Relaxed point defects in BiSb3Te6 (R3m)

Each is one defect in a periodic cell, named by the atoms that it adds and removes. Nearby atoms may have rearranged, and its site needn't be the most stable one. Unless it was free, the lattice is the bulk crystal's, which may come from another functional.

Nb in place of one Sb atom (Bi7NbSb20Te42, charge +2), loosely relaxed in r2SCAN+rVV10:
70
Lattice="-8.6208 -7.4658 0 2.1552 -11.1987 0 0 -2.4886 20.7558" pbc="T T T"
Te -6.484 -13.704 1.732
Te -2.172 -13.676 1.732
Te -0.01 -9.956 1.74
Te -4.339 -9.945 1.74
Te -6.493 -6.23 1.739
Te -2.18 -6.222 1.727
Te -0.017 -2.478 1.745
Te -2.178 -8.689 4.727
Te 0.008 -5.003 4.711
Te -4.284 -4.942 4.695
Te -4.306 -12.433 4.751
Te -6.43 -16.379 4.904
Te 0.168 -12.363 4.898
Te -6.626 -8.63 4.895
Sb -4.248 -14.932 6.411
Sb -6.506 -11.244 6.42
Sb -2.183 -11.173 6.439
Sb -0.013 -7.469 6.418
Sb -4.288 -7.423 6.401
Sb -2.142 -3.732 6.388
Nb -6.44 -18.67 6.517
Te -4.458 -17.493 8.264
Te 0.144 -10.02 8.261
Te -2.146 -6.253 8.343
Te -0.01 -2.322 8.255
Te -6.464 -13.696 8.366
Te -2.149 -13.695 8.37
Te -4.314 -9.955 8.367
Sb -4.305 -12.461 10.308
Sb -6.469 -16.208 10.39
Sb -2.129 -16.143 10.377
Sb -0.008 -12.441 10.367
Sb -6.487 -8.714 10.383
Sb -2.212 -8.736 10.354
Sb 0.067 -5.043 10.354
Te -4.35 -14.932 12.04
Te -6.473 -11.188 12.038
Te -2.164 -11.222 12.039
Te -4.337 -7.47 12.041
Te -0.014 -7.459 12.034
Te -2.167 -3.734 12.009
Te -6.498 -18.673 12.088
Te -4.297 -17.422 14.972
Te -6.455 -13.686 14.968
Te -2.142 -13.697 14.963
Te -4.282 -9.954 14.97
Te 0.017 -9.948 14.983
Te -2.14 -6.226 14.962
Te 0.025 -2.491 14.977
Sb -6.465 -16.167 16.67
Sb -2.15 -16.169 16.655
Sb -4.308 -12.436 16.651
Sb 0 -12.443 16.66
Sb -6.456 -8.706 16.662
Sb -2.149 -8.701 16.669
Sb 0.008 -4.974 16.652
Te -6.473 -18.661 18.613
Te -4.311 -14.932 18.624
Te -0.009 -14.929 18.62
Te -6.468 -11.198 18.612
Te -2.165 -11.197 18.61
Te -4.302 -7.462 18.625
Te -0.001 -7.458 18.623
Bi -4.311 -17.435 20.719
Bi -6.472 -13.7 20.727
Bi -2.166 -13.691 20.717
Bi -4.325 -9.963 20.71
Bi -0.005 -9.97 20.708
Bi -2.16 -6.228 20.724
Bi -0.011 -2.503 20.709

Nb in place of one Sb atom (Bi7NbSb20Te42, atomic moments summing to 1.6 μB), loosely relaxed in r2SCAN+rVV10:
70
Lattice="-8.6208 -7.4658 0 2.1552 -11.1987 0 0 -2.4886 20.7558" pbc="T T T"
Te -6.492 -13.684 1.745
Te -2.151 -13.699 1.717
Te -4.324 -9.954 1.725
Te -0.027 -9.972 1.717
Te -6.486 -6.211 1.74
Te -2.165 -6.224 1.724
Te -0.015 -2.475 1.7
Te -6.445 -16.185 4.71
Te -4.287 -12.445 4.705
Te 0.025 -12.446 4.707
Te -6.444 -8.714 4.706
Te -2.135 -8.717 4.703
Te -4.282 -4.977 4.707
Te 0.018 -4.975 4.716
Sb -6.46 -18.656 6.404
Sb -4.305 -14.919 6.404
Sb -6.46 -11.188 6.413
Sb -2.149 -11.189 6.407
Sb -4.307 -7.453 6.399
Sb 0 -7.459 6.403
Sb -2.149 -3.724 6.413
Te -4.305 -17.419 8.372
Te -6.464 -13.687 8.37
Te -2.15 -13.686 8.376
Te -4.306 -9.954 8.375
Te 0 -9.955 8.372
Te -2.156 -6.222 8.373
Te 0.007 -2.491 8.379
Sb -6.462 -16.187 10.343
Sb -4.303 -12.454 10.35
Sb 0.007 -12.45 10.349
Sb -4.314 -4.986 10.348
Sb 0.007 -4.994 10.338
Sb -6.462 -8.725 10.356
Sb -2.158 -8.716 10.352
Te -6.48 -18.651 12.049
Te -4.338 -14.931 12.049
Te -6.487 -11.208 12.042
Te -2.162 -11.19 12.043
Te -0.01 -7.47 12.049
Te -2.165 -3.732 12.035
Te -4.337 -7.457 12.055
Te -2.143 -13.683 14.968
Te -4.292 -9.972 14.98
Te -2.154 -6.225 14.977
Te 0.022 -2.489 14.976
Te -4.417 -17.352 15.122
Te -6.456 -13.846 15.135
Te 0.135 -9.892 15.158
Sb -2.14 -16.166 16.643
Sb -4.293 -12.457 16.661
Sb 0.011 -12.442 16.656
Sb -6.463 -8.707 16.653
Sb -2.169 -8.705 16.661
Sb 0.005 -4.968 16.671
Nb -6.448 -16.17 16.806
Te -6.471 -18.561 18.533
Te -4.4 -14.992 18.557
Te 0.002 -14.93 18.65
Te -6.474 -11.207 18.636
Te -2.162 -11.192 18.639
Te -4.326 -7.455 18.64
Te 0.086 -7.507 18.552
Bi -4.309 -17.427 20.737
Bi -6.459 -13.698 20.712
Bi -2.136 -13.678 20.71
Bi -8.597 -9.977 20.694
Bi -4.311 -9.961 20.696
Bi -0.005 -9.96 20.718
Bi -2.165 -6.237 20.69

Nb in place of one Sb atom (Bi7NbSb20Te42, charge -2, atomic moments summing to 1.7 μB), loosely relaxed in r2SCAN+rVV10:
70
Lattice="-8.6208 -7.4658 0 2.1552 -11.1987 0 0 -2.4886 20.7558" pbc="T T T"
Te -6.482 -13.677 1.734
Te -2.147 -13.697 1.724
Te -4.32 -9.958 1.728
Te -0.037 -9.963 1.73
Te -6.503 -6.218 1.736
Te -2.164 -6.208 1.72
Te -0.007 -2.47 1.7
Te -6.449 -16.163 4.718
Te -4.284 -12.442 4.714
Te 0.028 -12.437 4.712
Te -6.437 -8.7 4.713
Te -2.137 -8.703 4.717
Te -4.288 -4.967 4.713
Te 0.021 -4.961 4.725
Sb -6.466 -18.66 6.397
Sb -4.312 -14.925 6.41
Sb -6.467 -11.198 6.411
Sb -2.153 -11.197 6.403
Sb -4.316 -7.457 6.402
Sb -0.006 -7.464 6.413
Sb -2.157 -3.732 6.412
Te -4.309 -17.425 8.373
Te -6.464 -13.686 8.374
Te -2.152 -13.687 8.376
Te -4.303 -9.957 8.374
Te 0.003 -9.954 8.367
Te -2.155 -6.212 8.374
Te 0.005 -2.492 8.375
Sb -6.454 -16.178 10.341
Sb 0.021 -12.441 10.341
Sb -6.45 -8.723 10.343
Sb -2.143 -8.713 10.345
Sb -4.31 -4.982 10.344
Sb 0.014 -4.986 10.343
Sb -4.292 -12.445 10.352
Te -6.477 -18.667 12.036
Te -4.341 -14.944 12.045
Te -6.483 -11.216 12.034
Te -2.163 -11.199 12.035
Te -4.336 -7.474 12.038
Te -0.008 -7.485 12.042
Te -2.173 -3.738 12.028
Te -2.143 -13.67 14.982
Te -4.301 -9.967 14.984
Te -2.143 -6.236 14.978
Te 0.02 -2.495 14.981
Te -4.414 -17.357 15.119
Te -6.442 -13.839 15.13
Te 0.122 -9.898 15.139
Sb -2.137 -16.175 16.634
Sb -6.47 -8.707 16.647
Sb 0.017 -4.978 16.647
Sb -4.313 -12.464 16.68
Sb -0.003 -12.415 16.672
Sb -2.175 -8.737 16.67
Nb -6.457 -16.178 16.773
Te -6.459 -18.563 18.572
Te -4.391 -14.988 18.561
Te 0.075 -7.513 18.577
Te -0.002 -14.93 18.662
Te -6.476 -11.201 18.653
Te -2.161 -11.197 18.659
Te -4.324 -7.46 18.655
Bi -4.303 -17.434 20.706
Bi -6.441 -13.69 20.686
Bi -2.13 -13.692 20.718
Bi -4.32 -9.952 20.708
Bi -0.002 -9.952 20.706
Bi -2.154 -6.22 20.671
Bi -0.009 -2.512 20.688

Nb in place of one Sb atom (Bi7NbSb20Te42, charge +1, atomic moments summing to 0.8 μB), loosely relaxed in r2SCAN+rVV10:
70
Lattice="-8.6208 -7.4658 0 2.1552 -11.1987 0 0 -2.4886 20.7558" pbc="T T T"
Te -6.489 -13.698 1.727
Te -2.169 -13.675 1.729
Te -0.01 -9.955 1.728
Te -4.337 -9.944 1.739
Te -6.495 -6.222 1.735
Te -2.176 -6.222 1.722
Te -0.017 -2.471 1.739
Te -4.303 -12.46 4.735
Te -2.165 -8.713 4.714
Te -4.287 -4.96 4.699
Te 0.014 -4.987 4.718
Te -6.43 -16.355 4.905
Te 0.151 -12.388 4.897
Te -6.602 -8.623 4.861
Sb -4.254 -14.943 6.422
Sb -6.483 -11.212 6.415
Sb -2.174 -11.193 6.41
Sb -4.299 -7.457 6.39
Sb -0.023 -7.465 6.424
Sb -2.145 -3.737 6.392
Nb -6.45 -18.663 6.527
Te -4.424 -17.496 8.291
Te 0.115 -10.008 8.275
Te -0.004 -2.338 8.273
Te -6.465 -13.688 8.367
Te -2.148 -13.688 8.377
Te -4.324 -9.944 8.388
Te -2.136 -6.247 8.376
Sb -4.313 -12.449 10.321
Sb -2.201 -8.717 10.347
Sb 0.045 -5.035 10.341
Sb -6.459 -16.206 10.353
Sb -2.131 -16.132 10.37
Sb -0.012 -12.423 10.359
Sb -6.468 -8.711 10.379
Te -4.339 -14.934 12.035
Te -6.468 -11.189 12.045
Te -2.161 -11.211 12.034
Te -4.32 -7.458 12.04
Te -0.017 -7.454 12.016
Te -2.165 -3.718 12.008
Te -6.515 -18.654 12.073
Te -4.298 -17.421 14.966
Te -6.456 -13.684 14.961
Te -2.142 -13.696 14.958
Te -4.281 -9.95 14.966
Te 0.011 -9.947 14.977
Te -2.136 -6.223 14.959
Te 0.021 -2.486 14.97
Sb -2.15 -16.17 16.648
Sb -4.31 -12.436 16.643
Sb 0.005 -4.97 16.645
Sb -6.465 -16.166 16.661
Sb -0.002 -12.44 16.653
Sb -6.455 -8.701 16.654
Sb -2.147 -8.701 16.662
Te -6.471 -18.658 18.607
Te -4.313 -14.929 18.617
Te -0.009 -14.926 18.615
Te -6.465 -11.194 18.607
Te -2.168 -11.193 18.609
Te -4.309 -7.456 18.624
Te -0.001 -7.454 18.618
Bi -4.311 -17.433 20.714
Bi -6.471 -13.697 20.721
Bi -2.167 -13.691 20.71
Bi -4.325 -9.96 20.706
Bi -0.005 -9.967 20.697
Bi -2.155 -6.225 20.716
Bi -0.007 -2.501 20.701

Nb in place of one Sb atom (Bi7NbSb20Te42, charge -1, atomic moments summing to 2.2 μB), loosely relaxed in r2SCAN+rVV10:
70
Lattice="-8.6208 -7.4658 0 2.1552 -11.1987 0 0 -2.4886 20.7558" pbc="T T T"
Te -6.48 -13.682 1.735
Te -2.141 -13.698 1.725
Te -4.319 -9.96 1.726
Te -0.034 -9.966 1.725
Te -6.497 -6.217 1.733
Te -2.163 -6.216 1.72
Te -0.008 -2.471 1.701
Te -6.447 -16.182 4.708
Te -4.29 -12.45 4.702
Te 0.023 -12.447 4.703
Te -6.447 -8.713 4.702
Te -2.138 -8.713 4.705
Te -4.288 -4.981 4.704
Te 0.017 -4.974 4.708
Sb -6.463 -18.656 6.401
Sb -4.306 -14.922 6.402
Sb -6.462 -11.19 6.409
Sb -2.15 -11.191 6.402
Sb -4.311 -7.453 6.396
Sb -0.001 -7.457 6.404
Sb -2.149 -3.726 6.409
Te -4.308 -17.421 8.374
Te -6.465 -13.689 8.371
Te -2.151 -13.687 8.376
Te -4.306 -9.956 8.376
Te 0 -9.953 8.371
Te -2.155 -6.219 8.374
Te 0.003 -2.493 8.381
Sb -6.46 -16.187 10.348
Sb -4.313 -4.987 10.348
Sb 0.012 -4.994 10.341
Sb -4.299 -12.453 10.35
Sb 0.009 -12.449 10.351
Sb -6.459 -8.727 10.359
Sb -2.153 -8.716 10.356
Te -6.48 -11.208 12.047
Te -2.165 -11.19 12.046
Te -2.166 -3.732 12.037
Te -6.481 -18.653 12.056
Te -4.334 -14.931 12.053
Te -4.334 -7.458 12.058
Te -0.006 -7.471 12.056
Te -2.151 -13.673 14.982
Te -4.299 -9.96 14.98
Te -2.143 -6.237 14.979
Te 0.014 -2.49 14.98
Te -4.411 -17.356 15.122
Te -6.448 -13.83 15.131
Te 0.122 -9.898 15.136
Sb -2.136 -16.171 16.64
Sb -6.467 -8.7 16.648
Sb 0.019 -4.974 16.647
Sb -4.311 -12.453 16.67
Sb 0 -12.418 16.67
Sb -2.167 -8.729 16.669
Nb -6.458 -16.175 16.771
Te -6.461 -18.563 18.566
Te -4.393 -14.981 18.552
Te 0.076 -7.512 18.569
Te 0.002 -14.932 18.663
Te -6.475 -11.203 18.652
Te -2.158 -11.194 18.657
Te -4.324 -7.458 18.653
Bi -4.3 -17.434 20.711
Bi -6.448 -13.693 20.692
Bi -2.131 -13.697 20.714
Bi -4.316 -9.958 20.7
Bi -0.004 -9.956 20.706
Bi -2.152 -6.225 20.675
Bi -0.003 -2.51 20.686

Nb in place of one Sb atom (Bi7NbSb20Te42, charge +2), relaxed in HSE06:
70
Lattice="-8.6208 -7.4658 0 2.1552 -11.1987 0 0 -2.4886 20.7558" pbc="T T T"
Te -6.49 -13.693 1.665
Te -2.185 -13.68 1.675
Te -4.333 -9.954 1.679
Te -0.017 -9.952 1.677
Te -6.492 -6.226 1.678
Te -2.18 -6.224 1.678
Te -0.02 -2.482 1.682
Te -4.306 -12.439 4.831
Te -2.177 -8.675 4.793
Te 0.01 -5.002 4.778
Te -4.279 -4.941 4.758
Te -6.433 -16.408 4.986
Te 0.187 -12.357 4.974
Te -6.645 -8.617 4.972
Sb -4.245 -14.946 6.434
Sb -6.517 -11.239 6.444
Sb -0.015 -7.472 6.449
Sb -4.29 -7.419 6.431
Sb -2.137 -3.723 6.408
Sb -2.178 -11.166 6.46
Nb -6.434 -18.671 6.565
Te 0.162 -10.028 8.249
Te -0.015 -2.301 8.246
Te -4.479 -17.497 8.258
Te -2.144 -6.257 8.336
Te -6.463 -13.688 8.364
Te -2.157 -13.695 8.364
Te -4.305 -9.958 8.366
Sb -4.303 -12.464 10.279
Sb -0.008 -12.435 10.344
Sb -2.216 -8.742 10.327
Sb 0.082 -5.05 10.329
Sb -6.468 -16.212 10.363
Sb -2.133 -16.138 10.352
Sb -6.493 -8.711 10.36
Te -2.183 -3.732 11.942
Te -6.503 -18.668 12.039
Te -4.362 -14.938 11.978
Te -6.479 -11.173 11.98
Te -2.158 -11.226 11.978
Te -4.337 -7.479 11.976
Te -0.006 -7.449 11.974
Te -4.29 -17.426 15.031
Te -6.448 -13.685 15.032
Te -2.136 -13.693 15.027
Te -4.285 -9.961 15.031
Te 0.021 -9.951 15.036
Te -2.137 -6.225 15.023
Te 0.027 -2.488 15.034
Sb -6.463 -16.171 16.69
Sb -2.15 -16.168 16.681
Sb -4.305 -12.439 16.68
Sb 0.003 -12.44 16.685
Sb -6.456 -8.707 16.686
Sb -2.149 -8.703 16.688
Sb 0.009 -4.973 16.675
Te -6.473 -18.658 18.608
Te -4.311 -14.932 18.617
Te -0.007 -14.925 18.613
Te -6.469 -11.197 18.606
Te -2.162 -11.194 18.604
Te -4.307 -7.461 18.617
Te -0.003 -7.459 18.612
Bi -4.313 -17.435 20.693
Bi -6.47 -13.7 20.697
Bi -2.162 -13.698 20.689
Bi -4.322 -9.967 20.686
Bi -0.006 -9.971 20.683
Bi -2.164 -6.234 20.697
Bi -0.009 -2.505 20.686

Nb in place of one Sb atom (Bi7NbSb20Te42, charge +1, atomic moments summing to 0.8 μB), relaxed in HSE06:
70
Lattice="-8.6208 -7.4658 0 2.1552 -11.1987 0 0 -2.4886 20.7558" pbc="T T T"
Te -6.493 -13.692 1.675
Te -2.181 -13.684 1.683
Te -4.333 -9.956 1.69
Te -0.018 -9.955 1.684
Te -6.493 -6.224 1.688
Te -2.176 -6.223 1.685
Te -0.021 -2.481 1.69
Te -4.302 -12.464 4.804
Te -2.167 -8.707 4.774
Te -4.288 -4.974 4.762
Te 0.009 -4.982 4.787
Te -6.604 -8.615 4.924
Te -6.436 -16.377 4.979
Te 0.151 -12.383 4.961
Sb -4.253 -14.957 6.439
Sb -6.49 -11.202 6.434
Sb -2.165 -11.193 6.42
Sb -4.316 -7.466 6.409
Sb -2.145 -3.724 6.419
Sb -0.025 -7.468 6.456
Nb -6.449 -18.659 6.572
Te -4.445 -17.498 8.285
Te 0.123 -10.018 8.262
Te -0.01 -2.315 8.254
Te -6.466 -13.681 8.362
Te -2.159 -13.689 8.369
Te -4.322 -9.948 8.39
Te -2.134 -6.25 8.372
Sb -6.457 -16.218 10.314
Sb -2.137 -16.121 10.341
Sb -4.315 -12.449 10.289
Sb -0.012 -12.415 10.338
Sb -6.464 -8.723 10.339
Sb -2.203 -8.718 10.32
Sb 0.053 -5.051 10.302
Te -2.188 -3.714 11.939
Te -6.52 -18.656 12.014
Te -4.348 -14.94 11.967
Te -6.466 -11.185 11.98
Te -2.161 -11.215 11.974
Te -4.324 -7.471 11.968
Te -0.016 -7.441 11.954
Te -4.29 -17.425 15.035
Te -6.45 -13.688 15.035
Te -2.138 -13.695 15.035
Te -4.282 -9.962 15.036
Te 0.016 -9.953 15.043
Te -2.135 -6.226 15.034
Te 0.024 -2.488 15.036
Sb -6.463 -16.172 16.695
Sb -2.149 -16.172 16.687
Sb -4.309 -12.441 16.684
Sb 0.004 -12.442 16.687
Sb -6.453 -8.706 16.687
Sb -2.148 -8.71 16.693
Sb 0.005 -4.973 16.68
Te -6.47 -18.659 18.615
Te -4.315 -14.933 18.622
Te -0.008 -14.926 18.62
Te -6.468 -11.195 18.616
Te -2.164 -11.195 18.616
Te -4.313 -7.463 18.627
Te -0.003 -7.461 18.62
Bi -4.312 -17.438 20.697
Bi -6.469 -13.701 20.701
Bi -2.163 -13.702 20.695
Bi -4.32 -9.968 20.693
Bi -0.005 -9.973 20.686
Bi -2.159 -6.234 20.699
Bi -0.006 -2.507 20.692

Nb in place of one Sb atom (Bi7NbSb20Te42, atomic moments summing to 1.5 μB), relaxed in HSE06:
70
Lattice="-8.6208 -7.4658 0 2.1552 -11.1987 0 0 -2.4886 20.7558" pbc="T T T"
Te -6.489 -13.688 1.676
Te -2.181 -13.688 1.682
Te -4.329 -9.958 1.69
Te -0.018 -9.961 1.687
Te -6.49 -6.224 1.687
Te -2.172 -6.226 1.687
Te -0.02 -2.486 1.69
Te -4.303 -12.457 4.789
Te -2.151 -8.713 4.783
Te -4.308 -4.983 4.761
Te 0.013 -4.974 4.792
Te -6.456 -16.348 4.939
Te -6.582 -8.621 4.921
Te 0.136 -12.385 4.95
Sb -4.316 -14.959 6.409
Sb -6.478 -11.163 6.424
Sb -2.158 -11.206 6.422
Sb -4.307 -7.461 6.419
Sb 0.011 -7.452 6.443
Sb -2.17 -3.7 6.419
Nb -6.457 -18.666 6.603
Te -4.427 -17.501 8.302
Te 0.105 -10.016 8.282
Te -0.009 -2.351 8.276
Te -6.467 -13.686 8.372
Te -2.162 -13.68 8.381
Te -4.324 -9.946 8.389
Te -2.142 -6.241 8.394
Sb -6.45 -16.211 10.3
Sb -2.125 -16.137 10.323
Sb -4.306 -12.443 10.297
Sb -0.017 -12.431 10.311
Sb -6.471 -8.716 10.311
Sb -2.189 -8.694 10.305
Sb 0.047 -5.036 10.31
Te -0.014 -7.448 11.946
Te -2.193 -3.733 11.944
Te -6.51 -18.662 11.986
Te -4.344 -14.933 11.958
Te -6.485 -11.194 11.98
Te -2.162 -11.211 11.966
Te -4.312 -7.458 11.953
Te -4.288 -17.424 15.039
Te -6.45 -13.691 15.04
Te -2.138 -13.694 15.041
Te -4.284 -9.963 15.035
Te 0.018 -9.959 15.044
Te -2.132 -6.228 15.04
Te 0.023 -2.493 15.041
Sb -6.458 -16.173 16.695
Sb -2.147 -16.172 16.693
Sb -4.306 -12.442 16.685
Sb 0.005 -12.443 16.691
Sb -6.451 -8.708 16.686
Sb -2.144 -8.712 16.692
Sb 0.005 -4.974 16.688
Te -6.468 -18.663 18.622
Te -4.315 -14.933 18.624
Te -0.008 -14.929 18.627
Te -6.469 -11.193 18.624
Te -2.163 -11.196 18.623
Te -4.313 -7.463 18.629
Te -0.004 -7.467 18.629
Bi -4.311 -17.438 20.698
Bi -6.467 -13.702 20.704
Bi -2.16 -13.702 20.699
Bi -4.316 -9.969 20.697
Bi -0.001 -9.976 20.691
Bi -2.157 -6.238 20.701
Bi -0.001 -2.507 20.693

Nb in place of one Sb atom (Bi7NbSb20Te42, charge -2, atomic moments summing to 1.6 μB), relaxed in HSE06:
70
Lattice="-8.6208 -7.4658 0 2.1552 -11.1987 0 0 -2.4886 20.7558" pbc="T T T"
Te -6.487 -13.688 1.665
Te -2.175 -13.689 1.667
Te -4.332 -9.964 1.677
Te -0.021 -9.961 1.681
Te -6.491 -6.228 1.685
Te -2.178 -6.225 1.673
Te -0.017 -2.493 1.679
Te -4.3 -12.454 4.804
Te -2.142 -8.713 4.787
Te -4.298 -4.974 4.796
Te 0.018 -4.975 4.795
Te -6.454 -16.315 4.935
Te 0.109 -12.385 4.947
Te -6.56 -8.646 4.93
Sb -4.342 -14.955 6.436
Sb -6.484 -11.167 6.43
Sb -2.163 -11.228 6.444
Sb -4.311 -7.468 6.418
Sb 0.018 -7.463 6.412
Sb -2.176 -3.679 6.444
Nb -6.46 -18.663 6.563
Te -4.419 -17.492 8.306
Te 0.085 -10.023 8.328
Te 0.008 -2.362 8.313
Te -6.47 -13.695 8.397
Te -2.162 -13.685 8.385
Te -4.319 -9.951 8.407
Te -2.147 -6.228 8.402
Sb -6.424 -16.195 10.274
Sb -4.319 -12.435 10.31
Sb 0 -12.415 10.29
Sb -6.47 -8.725 10.287
Sb -2.171 -8.694 10.293
Sb 0.001 -5.031 10.311
Sb -4.258 -4.96 10.354
Te -0.011 -7.436 11.947
Te -6.498 -18.666 11.972
Te -4.331 -14.938 11.966
Te -6.501 -11.201 11.976
Te -2.171 -11.192 11.959
Te -4.31 -7.471 11.968
Te -2.203 -3.75 11.985
Te -4.287 -17.425 15.033
Te -6.443 -13.683 15.036
Te -2.139 -13.685 15.038
Te -4.285 -9.961 15.033
Te 0.019 -9.954 15.047
Te -2.131 -6.226 15.03
Te 0.018 -2.485 15.035
Sb -6.464 -16.178 16.688
Sb -2.147 -16.176 16.677
Sb -4.313 -12.445 16.682
Sb 0.003 -12.446 16.69
Sb -6.455 -8.708 16.68
Sb -2.152 -8.713 16.689
Sb 0.002 -4.974 16.674
Te -6.468 -18.666 18.625
Te -4.315 -14.94 18.628
Te -0.009 -14.931 18.625
Te -6.476 -11.2 18.626
Te -2.161 -11.19 18.627
Te -4.319 -7.469 18.629
Te -0.005 -7.468 18.627
Bi -4.304 -17.43 20.694
Bi -6.458 -13.702 20.686
Bi -2.152 -13.697 20.684
Bi -4.318 -9.97 20.687
Bi 0.003 -9.968 20.685
Bi -2.145 -6.231 20.685
Bi 0.003 -2.5 20.689
